Relaxed point defects in Ga2Ge2S5 (Pna21)

Each is one defect in a periodic cell, named by the atoms that it adds and removes. Nearby atoms may have rearranged, and its site needn't be the most stable one. Unless it was free, the lattice is the bulk crystal's, which may come from another functional.

One interstitial Ga atom (Ga17Ge16S40, charge +1), loosely relaxed in r2SCAN:
73
Lattice="0 6.238 10.7926 0 6.238 -10.7926 -12.2308 6.238 0" pbc="T T T"
Ga -9.585 10.306 -9
Ge -5.888 9.105 -7.741
Ge -12.005 12.812 -7.639
S -8.302 9.25 -7.403
S -2.217 6.382 -7.349
S -8.873 12.556 -5.695
S -2.751 9.259 -5.62
Ga -2.203 5.195 -5.366
Ga -8.286 10.431 -5.416
Ge -11.792 9.155 -5.073
Ge -5.669 6.495 -4.921
Ge -11.792 15.26 -4.85
S -6.094 10.337 -4.697
S -12.219 11.532 -4.735
S -3.497 6.205 -3.756
S -9.616 9.4 -3.85
Ga -8.841 7.257 -3.683
Ga -2.743 8.369 -3.57
Ga -8.841 13.436 -3.643
S -0.556 2.227 -2.885
S -6.71 7.257 -2.816
S -6.683 13.452 -2.825
S -0.58 8.345 -2.729
Ge -0.231 5.945 -2.364
Ge -6.389 9.648 -2.357
S -3.952 3.205 -2.012
S -3.978 9.467 -1.963
S -10.057 12.325 -2.043
Ga -1.099 11.722 -0.367
S -3.441 6.176 -0.253
S -9.54 9.451 -0.228
S -3.35 12.413 -0.178
S -9.75 15.543 -0.211
Ga -3.9 2.156 0.032
Ga -10.046 7.3 0.04
Ga -4.01 8.303 0.038
Ga -10.158 13.349 0.021
Ge -0.279 3.737 0.446
Ge -6.519 5.95 0.429
Ge -6.624 12.159 0.474
S -0.047 6.441 0.584
Ge -0.443 9.486 0.612
S -6.208 8.369 0.721
S -6.104 14.56 0.708
S -12.218 7.262 0.812
S -2.57 3.172 1.567
S -8.761 6.198 1.553
S -8.738 12.467 1.619
S -2.746 9.305 1.67
Ga -3.422 5.276 1.795
Ga -9.478 10.288 1.854
Ga -3.447 11.441 1.917
S -5.584 5.246 2.59
S -5.616 11.481 2.613
S -11.731 16.689 2.642
S -11.626 10.192 2.721
Ge -11.967 12.605 2.947
Ge -5.862 9.065 3.055
S -2.148 6.294 3.42
S -8.261 9.214 3.455
S -2.77 9.308 5.102
S -8.919 12.521 5.114
Ga -2.211 5.156 5.417
Ga -8.295 10.414 5.432
Ge -5.692 6.503 5.838
S -6.106 10.335 6.148
S -12.226 11.483 6.148
S -3.479 6.216 7.008
S -9.593 9.364 7.024
Ga -2.758 8.386 7.121
Ge -0.114 6.212 8.245
Ge -6.376 9.588 8.47
S -10.079 12.416 8.78

One interstitial Ga atom (Ga17Ge16S40, charge +2, atomic moments summing to 0.7 μB), loosely relaxed in r2SCAN:
73
Lattice="0 6.238 10.7926 0 6.238 -10.7926 -12.2308 6.238 0" pbc="T T T"
Ga -9.539 10.328 -9.018
Ge -12.154 12.621 -7.902
Ge -5.854 9.09 -7.753
S -2.221 6.334 -7.386
S -8.286 9.252 -7.418
S -2.729 9.268 -5.678
S -8.726 12.531 -5.552
Ga -2.184 5.147 -5.364
Ga -8.248 10.298 -5.396
Ge -11.797 9.064 -4.967
Ge -11.854 15.328 -4.971
Ge -5.677 6.526 -4.936
S -6.075 10.339 -4.684
S -12.201 11.493 -4.726
S -3.49 6.204 -3.799
S -9.609 9.404 -3.806
Ga -8.849 7.235 -3.599
Ga -2.737 8.363 -3.634
Ga -8.822 13.551 -3.501
S -0.557 2.109 -2.841
S -6.681 7.251 -2.797
S -0.569 8.347 -2.833
S -6.651 13.507 -2.788
Ge -0.246 5.974 -2.387
Ge -6.35 9.633 -2.337
S -3.925 3.213 -1.987
S -3.937 9.465 -2.007
S -10.065 12.39 -1.988
S -9.452 9.421 -0.293
S -3.353 12.392 -0.287
S -9.5 15.702 -0.274
S -3.572 6.138 -0.237
Ga -3.937 2.04 0.004
Ga -10.1 7.322 -0.015
Ga -3.941 8.351 -0.002
Ga -10.078 13.567 0.009
Ge -0.482 3.408 0.438
Ge -6.222 5.995 0.361
Ge -0.445 9.584 0.402
Ge -6.54 12.202 0.428
S -0.079 0.972 0.667
S -0.047 7.195 0.701
S -6.125 8.415 0.711
S -6.127 14.599 0.715
S -2.627 3.092 1.594
S -8.812 6.284 1.622
S -2.632 9.319 1.592
S -8.746 12.531 1.574
Ga -9.542 10.408 1.694
Ga -3.404 11.476 1.738
Ga -3.368 5.244 1.839
S -5.532 5.235 2.599
S -11.67 10.355 2.555
S -5.55 11.45 2.582
S -11.718 16.541 2.569
Ge -5.764 9.081 3.041
Ge -11.981 12.747 3.06
S -2.152 6.348 3.423
S -8.268 9.352 3.391
Ga -9.848 7.448 3.547
S -2.782 9.272 5.123
S -8.897 12.583 5.144
Ga -2.175 5.163 5.413
Ga -8.29 10.485 5.48
Ge -5.624 6.517 5.87
S -6.097 10.355 6.117
S -12.201 11.487 6.077
S -3.475 6.193 7.011
S -9.631 9.405 6.981
Ga -2.727 8.366 7.164
Ge -0.25 5.96 8.417
Ge -6.32 9.651 8.467
S -10.067 12.378 8.811

One interstitial Ge atom (Ga16Ge17S40, charge +4), loosely relaxed in r2SCAN:
73
Lattice="0 6.238 10.7926 0 6.238 -10.7926 -12.2308 6.238 0" pbc="T T T"
Ga -9.465 10.478 -8.913
Ge -5.91 8.979 -7.812
Ge -11.959 12.961 -7.75
S -2.098 6.455 -7.423
S -8.311 9.229 -7.427
S -2.872 9.262 -5.703
S -8.842 12.578 -5.729
Ga -2.171 5.29 -5.422
Ga -8.355 10.425 -5.425
Ge -5.673 6.636 -4.969
Ge -11.85 15.299 -4.982
Ge -11.788 9.075 -4.917
S -0.004 5.264 -4.712
S -6.166 10.244 -4.69
S -3.517 6.225 -3.837
S -9.653 9.405 -3.818
Ga -8.903 7.223 -3.671
Ga -2.756 8.395 -3.663
Ga -8.919 13.496 -3.698
S -0.646 2.109 -2.834
S -6.739 7.203 -2.833
S -0.606 8.373 -2.837
S -6.747 13.526 -2.826
Ge -0.319 5.98 -2.393
Ge -6.409 9.557 -2.379
S -4.007 3.272 -2.078
S -10.127 12.4 -2.072
S -4.002 9.429 -2.02
S -3.236 6.035 -0.285
S -9.354 9.447 -0.28
S -3.806 12.434 -0.269
Ge -6.637 12.492 -0.225
Ga -10.045 7.346 -0.056
Ga -3.749 8.171 -0.149
Ga -10.185 13.441 -0.053
S -10.338 15.796 -0.135
Ga -4.067 2.188 -0.046
Ge -0.539 3.352 0.406
Ge -6.446 5.932 0.482
S -6.293 14.812 0.571
S -0.018 0.958 0.684
S -0.09 7.036 0.828
Ge -0.052 9.247 1.071
S -2.272 9.534 1.183
S -5.536 8.1 1.283
Ge -6.661 10.154 1.435
S -8.691 6.317 1.524
S -8.787 12.586 1.457
S -2.678 3.021 1.558
Ga -9.665 10.443 1.704
Ga -3.238 11.597 1.737
Ga -3.382 5.209 1.795
S -5.551 5.106 2.6
S -11.762 10.264 2.584
S -11.586 16.659 2.856
S -5.099 11.124 2.996
S -8.206 9.409 3.185
Ge -12.015 12.556 3.341
S -2.226 6.327 3.436
Ge -5.031 9.075 4.284
S -2.764 9.337 5.092
S -8.929 12.607 5.056
Ga -8.343 10.483 5.245
Ga -2.286 5.129 5.407
Ge -5.771 6.383 5.829
S -0.067 5.229 6.048
S -6.149 10.403 6.089
S -9.618 9.423 6.856
S -3.571 6.186 6.991
Ga -2.794 8.311 7.174
Ge -0.289 5.971 8.402
Ge -6.403 9.671 8.438
S -10.121 12.403 8.757

One interstitial Ge atom (Ga16Ge17S40, charge +2), loosely relaxed in r2SCAN:
73
Lattice="0 6.238 10.7926 0 6.238 -10.7926 -12.2308 6.238 0" pbc="T T T"
Ga -9.526 10.352 -8.939
Ge -5.876 9.097 -7.756
Ge -12.013 12.741 -7.756
S -2.209 6.33 -7.407
S -8.277 9.248 -7.379
S -8.801 12.57 -5.669
S -2.751 9.207 -5.62
Ga -2.144 5.279 -5.39
Ga -8.279 10.423 -5.385
Ge -5.672 6.528 -4.947
Ge -11.715 9.053 -4.939
Ge -11.778 15.268 -4.922
S -6.072 10.32 -4.722
S -12.196 11.465 -4.691
S -3.484 6.163 -3.78
S -9.579 9.403 -3.785
Ga -8.818 7.235 -3.611
Ga -2.72 8.333 -3.565
Ga -8.832 13.466 -3.618
S -0.52 2.062 -2.812
S -6.651 7.267 -2.821
S -0.548 8.325 -2.777
S -6.666 13.48 -2.82
Ge -6.335 9.65 -2.357
Ge -0.229 5.942 -2.339
S -3.922 3.169 -1.993
S -10.048 12.363 -2.005
S -3.926 9.436 -1.943
S -3.37 6.16 -0.282
S -9.488 9.434 -0.3
S -3.417 12.326 -0.252
S -9.783 15.707 -0.228
Ga -10.067 7.312 0.011
Ga -4.036 8.251 0.027
Ga -10.104 13.48 -0.005
Ga -3.978 14.47 0.007
Ge -0.448 3.355 0.434
Ge -0.142 9.57 0.382
Ge -6.61 12.271 0.387
Ge -6.625 5.952 0.456
S -0.032 0.959 0.702
S -0.05 7.145 0.708
S -6.249 8.384 0.673
S -6.187 14.659 0.675
S -2.653 3.026 1.578
S -8.775 6.259 1.614
S -8.791 12.524 1.588
Ga -3.401 5.167 1.705
S -2.825 9.259 1.743
Ga -9.542 10.354 1.72
Ga -3.49 11.488 1.811
S -5.542 5.253 2.561
S -11.669 10.335 2.58
S -5.676 11.636 2.561
S -11.684 16.59 2.621
Ge -6.094 9.328 2.882
Ge -11.858 12.706 3.027
S -2.049 6.154 3.375
S -8.359 9.29 3.402
Ge -3.908 8.005 3.662
S -8.866 12.575 5.139
S -2.622 9.276 5.216
Ga -8.297 10.454 5.439
Ga -2.129 5.07 5.465
Ge -5.767 6.478 5.825
S -6.083 10.343 6.074
S -12.171 11.439 6.117
S -3.494 6.157 6.948
S -9.585 9.381 7.005
Ga -2.691 8.246 7.273
Ge -6.331 9.622 8.414
Ge -0.184 5.921 8.452
S -10.023 12.383 8.81

One interstitial Ge atom (Ga16Ge17S40, charge +3, atomic moments summing to 0.7 μB), relaxed in r2SCAN:
73
Lattice="0 6.238 10.7926 0 6.238 -10.7926 -12.2308 6.238 0" pbc="T T T"
Ga -9.516 10.363 -8.92
Ge -11.983 12.741 -7.757
Ge -5.887 9.095 -7.725
S -2.191 6.345 -7.412
S -8.28 9.234 -7.371
S -8.815 12.576 -5.679
S -2.772 9.211 -5.636
Ga -2.141 5.294 -5.405
Ga -8.298 10.434 -5.387
Ge -5.659 6.518 -4.948
Ge -11.706 9.037 -4.942
Ge -11.782 15.283 -4.93
S -6.087 10.344 -4.712
S -12.204 11.448 -4.703
S -3.482 6.156 -3.787
S -9.582 9.396 -3.784
Ga -8.821 7.227 -3.616
Ga -2.717 8.329 -3.58
Ga -8.842 13.462 -3.627
S -0.528 2.065 -2.814
S -6.649 7.245 -2.824
S -0.547 8.31 -2.795
S -6.667 13.456 -2.82
Ge -6.34 9.628 -2.366
Ge -0.237 5.928 -2.342
S -3.93 3.174 -1.985
S -3.931 9.434 -1.958
S -10.051 12.349 -2.017
S -3.37 6.146 -0.299
S -9.48 9.443 -0.286
S -3.419 12.33 -0.249
S -9.794 15.699 -0.208
Ga -10.07 7.319 0.007
Ga -3.998 8.244 -0.007
Ga -10.094 13.458 -0.014
Ga -3.97 14.478 0.02
Ge -0.447 3.373 0.434
Ge -0.081 9.594 0.352
Ge -6.607 12.253 0.382
Ge -6.647 5.935 0.454
S -0.032 0.979 0.707
S -0.041 7.165 0.716
S -6.22 8.406 0.676
S -6.181 14.626 0.698
S -2.648 3.041 1.593
S -8.772 6.273 1.614
S -8.772 12.529 1.595
Ga -3.453 5.159 1.684
S -2.779 9.261 1.715
Ga -9.552 10.372 1.724
Ga -3.438 11.495 1.805
S -5.579 5.248 2.554
S -11.681 10.371 2.603
S -5.636 11.565 2.594
S -11.683 16.582 2.617
Ge -6.119 9.319 2.817
Ge -11.889 12.755 3.037
S -2.191 6.224 3.406
S -8.328 9.27 3.406
Ge -3.841 8.142 3.605
S -8.865 12.557 5.133
S -2.615 9.258 5.224
Ga -2.167 5.068 5.505
Ga -8.292 10.443 5.463
Ge -5.714 6.48 5.855
S -6.067 10.308 6.054
S -12.2 11.456 6.106
S -3.507 6.132 7.017
S -9.596 9.381 7.012
Ga -2.703 8.218 7.31
Ge -6.327 9.589 8.394
Ge -0.191 5.921 8.459
S -10.03 12.382 8.809

One interstitial Ge atom (Ga16Ge17S40, charge +1, atomic moments summing to 0.5 μB), loosely relaxed in r2SCAN:
73
Lattice="0 6.238 10.7926 0 6.238 -10.7926 -12.2308 6.238 0" pbc="T T T"
Ga -9.484 10.345 -9.025
Ge -5.877 9.104 -7.685
Ge -11.977 12.721 -7.732
S -2.175 6.308 -7.421
S -8.279 9.274 -7.384
S -2.789 9.224 -5.656
S -8.85 12.555 -5.639
Ga -2.202 5.197 -5.423
Ga -8.289 10.418 -5.373
Ge -5.736 6.524 -4.94
Ge -11.753 9.022 -4.939
Ge -11.778 15.273 -4.945
S -0.022 5.175 -4.695
S -6.094 10.193 -4.726
S -3.525 6.156 -3.827
S -9.622 9.386 -3.793
Ga -8.86 7.22 -3.611
Ga -2.74 8.311 -3.621
Ga -8.828 13.477 -3.604
S -0.557 2.063 -2.811
S -6.7 7.204 -2.79
S -0.573 8.303 -2.827
S -6.7 13.582 -2.731
Ge -6.358 9.599 -2.383
Ge -0.243 5.938 -2.341
S -3.936 3.208 -1.977
S -3.952 9.401 -1.998
S -10.065 12.38 -2.004
S -3.337 6.156 -0.28
S -9.456 9.433 -0.307
S -3.375 12.39 -0.305
S -9.473 15.694 -0.285
Ga -3.947 2.039 0.019
Ga -10.049 7.317 0.015
Ga -3.932 8.275 0.02
Ga -10.048 13.561 -0.024
Ge -0.44 3.373 0.428
Ge -0.356 9.632 0.406
Ge -6.572 12.281 0.386
Ge -6.571 5.981 0.464
S -0.007 0.983 0.728
S -0.004 7.225 0.697
S -6.152 8.397 0.705
S -6.129 14.648 0.741
S -2.616 3.059 1.591
S -8.739 6.274 1.603
S -2.601 9.329 1.564
S -8.757 12.53 1.571
Ga -3.365 5.209 1.731
Ga -9.527 10.376 1.705
Ga -3.377 11.473 1.722
S -5.56 11.541 2.542
S -5.514 5.268 2.583
S -11.663 10.377 2.554
S -11.651 16.589 2.564
Ge -6.061 9.279 2.918
Ge -11.877 12.744 3.017
S -2.066 6.2 3.411
S -8.371 9.298 3.386
Ge -4.227 7.753 3.889
S -8.913 12.575 5.131
S -2.763 9.221 5.196
Ga -8.333 10.453 5.418
Ga -2.146 5.076 5.461
Ge -5.706 6.468 5.904
S -6.139 10.358 6.1
S -12.199 11.429 6.144
S -3.503 6.136 7.005
S -9.62 9.384 6.99
Ga -2.735 8.27 7.271
Ge -0.226 5.923 8.484
Ge -6.366 9.704 8.477
S -10.06 12.376 8.818

S in place of one Ga atom (Ga15Ge16S41, charge +3), loosely relaxed in r2SCAN:
72
Lattice="0 6.238 10.7926 0 6.238 -10.7926 -12.2308 6.238 0" pbc="T T T"
Ga -9.515 10.345 -8.977
Ge -11.994 12.738 -7.698
Ge -5.901 9.109 -7.607
S -2.185 6.36 -7.345
S -8.31 9.255 -7.349
S -2.794 9.283 -5.69
S -8.973 12.506 -5.58
Ga -2.197 5.124 -5.357
Ga -8.318 10.411 -5.335
Ge -11.781 9.058 -4.95
Ge -11.704 15.335 -4.937
Ge -5.585 6.531 -4.798
S -6.103 10.326 -4.695
S -12.224 11.459 -4.719
S -9.617 9.329 -3.774
S -3.411 6.217 -3.726
Ga -8.815 7.188 -3.663
Ga -2.684 8.389 -3.658
Ga -8.826 13.445 -3.566
S -0.565 2.104 -2.843
S -0.53 8.388 -2.845
S -6.685 7.277 -2.738
S -6.645 13.462 -2.729
Ge -0.287 5.991 -2.409
Ge -6.343 9.646 -2.39
S -3.931 9.47 -2.012
S -10.119 12.383 -1.998
S -3.884 3.22 -1.95
S -9.79 9.534 -0.428
S -3.45 6.152 -0.261
S -3.545 12.411 -0.218
S -9.383 15.626 -0.201
Ga -10.145 7.243 -0.028
Ga -3.804 8.322 -0.047
Ga -10.17 13.564 -0.05
Ga -3.93 2.166 0.069
Ge -6.05 12.292 0.054
Ge -0.615 3.285 0.215
Ge -0.394 9.7 0.419
Ge -6.612 5.867 0.504
S -0.089 0.944 0.693
S -0.105 7.303 0.687
S -6.072 8.4 0.742
S -6.112 14.585 0.758
S -9.738 10.309 1.49
S -8.976 12.206 1.467
S -2.598 3.106 1.643
S -8.79 6.312 1.588
S -2.581 9.326 1.597
Ga -3.396 5.281 1.793
Ga -3.264 11.459 1.836
S -11.716 10.401 2.294
S -5.573 5.223 2.599
Ge -6.359 9.568 2.581
S -11.678 16.606 2.591
S -5.479 11.56 2.679
Ge -11.996 12.842 2.999
S -2.13 6.314 3.404
S -7.913 8.883 3.809
S -2.834 9.261 5.116
S -8.807 12.468 5.111
Ga -2.152 5.143 5.417
Ga -8.119 10.415 5.584
Ge -5.645 6.505 5.898
S -12.176 11.494 6.063
S -5.973 10.407 6.326
S -3.462 6.185 7.008
S -9.546 9.38 7.052
Ga -2.732 8.354 7.151
Ge -0.245 5.949 8.383
Ge -6.288 9.645 8.601
S -10.068 12.365 8.779

S in place of one Ga atom (Ga15Ge16S41, charge +1), loosely relaxed in r2SCAN:
72
Lattice="0 6.238 10.7926 0 6.238 -10.7926 -12.2308 6.238 0" pbc="T T T"
Ga -3.973 8.28 -10.723
Ga -9.5 10.407 -9.024
Ge -5.907 9.07 -7.68
Ge -11.963 12.755 -7.714
S -8.32 9.284 -7.391
S -2.136 6.354 -7.332
S -2.81 9.296 -5.657
S -8.887 12.535 -5.665
Ga -8.308 10.422 -5.359
Ga -2.168 5.173 -5.342
Ge -11.809 9.08 -4.957
Ge -5.642 6.517 -4.859
Ge -11.682 15.338 -4.938
S -6.113 10.325 -4.665
S -12.186 11.494 -4.709
S -9.616 9.359 -3.8
S -3.428 6.223 -3.737
Ga -8.813 7.215 -3.651
Ga -8.826 13.499 -3.652
Ga -2.722 8.398 -3.622
S -0.543 8.402 -2.851
S -0.563 2.112 -2.831
S -6.684 7.279 -2.756
S -6.675 13.489 -2.817
Ge -0.272 6.013 -2.414
Ge -6.345 9.65 -2.329
S -10.104 12.43 -2.052
S -3.951 9.445 -1.96
S -3.913 3.178 -1.925
S -9.824 9.572 -0.541
S -3.379 6.162 -0.249
S -3.491 12.338 -0.186
S -9.342 15.64 -0.221
Ga -10.158 13.599 -0.092
Ga -10.126 7.293 -0.038
Ga -3.98 8.289 0.049
Ge -0.658 3.285 0.221
Ge -6.536 6.018 0.449
Ge -0.513 9.716 0.436
Ge -6.117 12.093 0.395
S -0.072 0.966 0.683
S -0.081 7.323 0.666
S -6.145 8.379 0.815
S -6.153 14.529 0.76
S -9.691 10.304 1.389
S -8.944 12.223 1.412
S -2.634 3.075 1.628
S -8.784 6.366 1.564
S -2.609 9.32 1.616
Ga -3.408 5.257 1.782
Ga -3.363 11.461 1.911
S -11.671 10.419 2.255
S -5.557 5.202 2.595
S -11.67 16.632 2.55
S -5.507 11.467 2.662
Ge -11.954 12.831 2.96
Ge -5.826 9.03 3.257
S -2.09 6.28 3.382
S -8.082 9.156 3.652
S -8.798 12.521 5.133
S -2.739 9.285 5.151
Ga -2.157 5.156 5.417
Ga -8.172 10.397 5.479
Ge -5.714 6.498 5.832
S -12.178 11.497 6.073
S -6.004 10.395 6.267
S -3.488 6.203 6.975
S -9.575 9.423 7.063
Ga -2.743 8.356 7.178
Ge -0.24 5.958 8.391
Ge -6.325 9.626 8.547
S -10.067 12.384 8.782

S in place of one Ga atom (Ga15Ge16S41, charge +2, atomic moments summing to 0.7 μB), loosely relaxed in r2SCAN:
72
Lattice="0 6.238 10.7926 0 6.238 -10.7926 -12.2308 6.238 0" pbc="T T T"
Ga -3.993 8.306 -10.726
Ga -9.509 10.387 -9.009
Ge -11.967 12.757 -7.713
Ge -5.914 9.081 -7.645
S -8.318 9.28 -7.372
S -2.14 6.361 -7.335
S -2.798 9.283 -5.669
S -8.882 12.547 -5.643
Ga -2.172 5.15 -5.354
Ga -8.304 10.431 -5.35
Ge -11.786 9.072 -4.961
Ge -5.607 6.524 -4.852
Ge -11.69 15.351 -4.948
S -6.098 10.342 -4.678
S -12.194 11.479 -4.712
S -9.608 9.363 -3.79
S -3.42 6.213 -3.741
Ga -8.806 7.219 -3.66
Ga -2.701 8.388 -3.633
Ga -8.809 13.496 -3.623
S -0.561 2.101 -2.852
S -0.527 8.383 -2.864
S -6.67 7.264 -2.761
S -6.654 13.477 -2.788
Ge -0.254 5.999 -2.405
Ge -6.338 9.633 -2.358
S -3.947 9.438 -1.974
S -10.09 12.43 -2.029
S -3.911 3.178 -1.94
S -9.815 9.578 -0.48
S -3.41 6.141 -0.26
S -3.584 12.33 -0.17
S -9.353 15.665 -0.224
Ga -10.157 13.621 -0.083
Ga -10.14 7.276 -0.026
Ga -3.923 8.285 0.026
Ge -0.664 3.287 0.201
Ge -6.095 12.101 0.331
Ge -0.477 9.715 0.43
Ge -6.559 5.979 0.47
S -0.088 0.965 0.681
S -0.09 7.319 0.66
S -6.112 8.396 0.827
S -6.168 14.496 0.78
S -9.73 10.328 1.446
S -8.978 12.242 1.435
S -2.637 3.061 1.622
S -8.789 6.349 1.573
S -2.602 9.306 1.621
Ga -3.415 5.242 1.778
Ga -3.326 11.443 1.916
S -11.711 10.433 2.259
S -5.574 5.201 2.59
S -11.678 16.63 2.565
S -5.497 11.491 2.698
Ge -11.995 12.854 2.966
Ge -5.919 9.203 3.067
S -2.123 6.277 3.384
S -8.038 9.1 3.678
S -2.775 9.269 5.123
S -8.804 12.517 5.116
Ga -2.152 5.144 5.416
Ga -8.16 10.422 5.519
Ge -5.673 6.513 5.862
S -12.173 11.509 6.06
S -5.989 10.393 6.256
S -3.475 6.191 6.987
S -9.561 9.42 7.054
Ga -2.738 8.35 7.161
Ge -0.238 5.95 8.387
Ge -6.31 9.624 8.541
S -10.063 12.4 8.778

S in place of one Ge atom (Ga16Ge15S41, charge +2), loosely relaxed in r2SCAN:
72
Lattice="0 6.238 10.7926 0 6.238 -10.7926 -12.2308 6.238 0" pbc="T T T"
Ga -9.333 10.387 -9.041
S -12.182 12.418 -8.019
Ge -5.88 9.107 -7.715
S -1.984 6.257 -7.496
S -8.327 9.266 -7.351
S -2.788 9.251 -5.676
S -8.95 12.58 -5.651
Ga -8.328 10.473 -5.357
Ga -2.117 5.106 -5.252
Ge -5.755 6.532 -4.96
Ge -11.736 9.073 -4.881
Ge -11.778 15.284 -4.895
S -6.134 10.356 -4.684
S -12.18 11.486 -4.62
S -3.51 6.233 -3.864
S -9.606 9.405 -3.747
Ga -8.86 7.232 -3.58
Ga -2.755 8.385 -3.624
Ga -8.85 13.486 -3.616
S -0.588 2.084 -2.807
S -6.696 7.245 -2.795
S -6.69 13.506 -2.815
S -0.602 8.358 -2.747
Ge -0.211 5.975 -2.273
Ge -6.396 9.639 -2.346
S -3.939 3.233 -2.026
S -3.984 9.452 -2.005
S -10.047 12.413 -1.953
S -3.251 12.465 -0.364
S -3.364 6.129 -0.274
S -9.487 15.713 -0.259
S -9.545 9.431 -0.248
Ga -3.94 2.079 -0.029
Ga -9.958 7.284 0.038
Ga -3.962 8.258 -0.036
Ga -9.991 13.559 0.045
Ge -0.44 9.535 0.215
Ge -6.534 12.231 0.445
Ge -6.475 5.995 0.452
Ge -0.488 3.397 0.568
S -6.116 14.618 0.718
S -0.027 0.874 0.84
S -6.111 8.387 0.753
S -12.184 13.499 0.773
S -2.571 9.307 1.479
S -2.655 3.094 1.621
Ga -3.378 11.429 1.576
S -8.692 12.511 1.619
S -8.699 6.312 1.655
Ga -3.39 5.273 1.789
Ga -9.47 10.353 1.787
S -11.689 16.665 2.527
S -5.544 5.245 2.604
S -11.659 10.387 2.59
S -5.421 11.521 2.571
Ge -5.826 9.125 3.108
Ge -12.009 12.748 3.155
S -2.174 6.339 3.423
S -8.243 9.311 3.421
S -2.774 9.291 5.097
S -8.935 12.58 5.168
Ga -2.212 5.137 5.401
Ga -8.316 10.46 5.429
Ge -5.711 6.52 5.841
S -0.003 5.215 6.107
S -6.119 10.371 6.103
S -3.516 6.199 6.968
S -9.615 9.41 7.019
Ga -2.749 8.351 7.137
Ge -0.276 5.945 8.405
Ge -6.354 9.652 8.443
S -10.096 12.387 8.844

S in place of one Ge atom (Ga16Ge15S41, charge +1, atomic moments summing to 0.7 μB), relaxed in r2SCAN:
72
Lattice="0 6.238 10.7926 0 6.238 -10.7926 -12.2308 6.238 0" pbc="T T T"
Ga -9.43 10.399 -9.026
S -12.211 12.186 -7.873
Ge -5.885 9.127 -7.719
S -1.97 6.141 -7.418
S -8.311 9.308 -7.367
S -2.781 9.22 -5.669
S -8.947 12.599 -5.65
Ga -8.318 10.493 -5.366
Ga -2.148 5.086 -5.236
Ge -5.716 6.526 -4.95
Ge -11.741 9.087 -4.905
Ge -11.786 15.29 -4.904
S -6.124 10.367 -4.691
S -12.208 11.462 -4.578
S -3.516 6.208 -3.811
S -9.597 9.416 -3.771
Ga -8.848 7.246 -3.626
Ga -2.742 8.361 -3.613
Ga -8.854 13.505 -3.615
S -0.575 2.102 -2.848
S -6.69 7.268 -2.816
S -6.689 13.506 -2.815
S -0.596 8.353 -2.747
Ge -6.378 9.648 -2.346
Ge -0.215 5.973 -2.24
S -3.931 3.19 -2.024
S -3.972 9.438 -1.995
S -10.045 12.423 -1.954
S -3.363 6.127 -0.283
S -9.345 9.512 -0.272
S -3.277 12.419 -0.327
S -9.502 15.721 -0.253
Ga -3.916 2.055 -0.012
Ga -10.059 7.427 -0.036
Ga -3.981 8.238 -0.026
Ga -9.996 13.567 0.048
Ge -0.437 9.527 0.347
S -0.046 1.234 0.485
Ge -0.454 3.533 0.451
Ge -6.611 6.001 0.473
Ge -6.526 12.231 0.462
S -6.101 14.619 0.721
S -6.135 8.377 0.755
S -12.194 13.454 0.761
S -2.615 9.271 1.522
S -2.607 3.11 1.568
S -8.836 6.343 1.62
Ga -3.367 11.417 1.637
S -8.684 12.551 1.631
Ga -3.406 5.256 1.77
Ga -9.44 10.38 1.771
S -5.568 5.257 2.588
S -11.616 10.376 2.567
S -5.437 11.518 2.591
S -11.718 16.439 2.64
Ge -5.838 9.124 3.098
Ge -11.989 12.71 3.143
S -2.169 6.298 3.418
S -8.241 9.314 3.424
S -2.791 9.263 5.111
S -8.903 12.585 5.128
Ga -2.196 5.109 5.403
Ga -8.305 10.463 5.426
Ge -5.695 6.524 5.846
S -0.006 5.198 6.12
S -6.11 10.369 6.117
S -3.511 6.167 6.974
S -9.608 9.426 7.018
Ga -2.743 8.315 7.134
Ge -0.219 5.994 8.471
Ge -6.34 9.644 8.458
S -10.046 12.42 8.807

Ga in place of one S atom (Ga17Ge16S39, charge +1), loosely relaxed in r2SCAN:
72
Lattice="0 6.238 10.7926 0 6.238 -10.7926 -12.2308 6.238 0" pbc="T T T"
Ga -3.98 8.28 -10.757
Ga -9.155 10.521 -9.173
Ge -11.885 12.736 -7.767
Ge -5.884 9.168 -7.533
S -2.082 6.305 -7.413
S -8.268 9.295 -7.366
S -8.945 12.5 -5.751
S -2.796 9.316 -5.695
Ga -2.233 5.17 -5.411
Ga -8.39 10.387 -5.353
Ge -11.903 15.346 -4.967
Ge -11.892 9.053 -4.927
Ge -5.749 6.493 -4.837
S -0.061 5.2 -4.675
S -6.179 10.305 -4.662
S -3.536 6.224 -3.811
S -9.714 9.337 -3.786
Ga -2.79 8.394 -3.659
Ga -8.977 13.394 -3.728
Ga -8.923 7.194 -3.583
S -0.632 8.339 -2.86
S -6.783 13.346 -2.893
S -0.725 2.15 -2.8
S -6.751 7.264 -2.759
Ge -0.302 5.965 -2.332
Ge -6.382 9.645 -2.288
S -10.113 12.253 -2.12
S -3.971 9.457 -1.994
S -3.262 6.18 -0.273
S -9.423 9.487 -0.288
S -3.356 12.418 -0.268
Ga -9.719 13.546 -0.25
Ga -8.147 15.469 -0.259
Ga -10.041 7.382 0.003
Ga -3.836 8.301 0.007
Ge -0.319 9.711 0.308
Ge -0.45 3.43 0.428
Ge -6.585 6.067 0.48
Ge -6.566 12.035 0.566
S -11.938 13.62 0.583
S -12.222 7.294 0.725
S -6.016 8.429 0.771
S -6.186 14.489 0.87
S -2.425 9.358 1.514
S -2.653 3.098 1.569
S -8.667 6.514 1.649
S -8.711 12.448 1.608
Ga -3.362 5.278 1.764
Ga -9.503 10.321 1.781
Ga -3.305 11.481 1.763
S -11.399 16.676 2.333
S -11.672 10.424 2.543
S -5.528 5.254 2.579
S -5.452 11.427 2.65
Ge -11.896 12.818 2.961
Ge -5.858 9.058 3.126
S -2.113 6.367 3.357
S -8.283 9.287 3.457
S -2.96 9.324 5.123
S -8.96 12.545 5.167
Ga -2.19 5.211 5.362
Ga -8.421 10.419 5.456
Ge -5.742 6.44 5.741
S -0.036 5.268 6.162
S -6.277 10.324 6.349
S -3.572 6.206 6.928
S -9.699 9.33 7.025
Ga -2.869 8.374 7.133
Ge -0.346 5.985 8.506
Ge -6.502 9.342 8.458
S -4.18 9.422 8.827
S -10.124 12.348 8.867
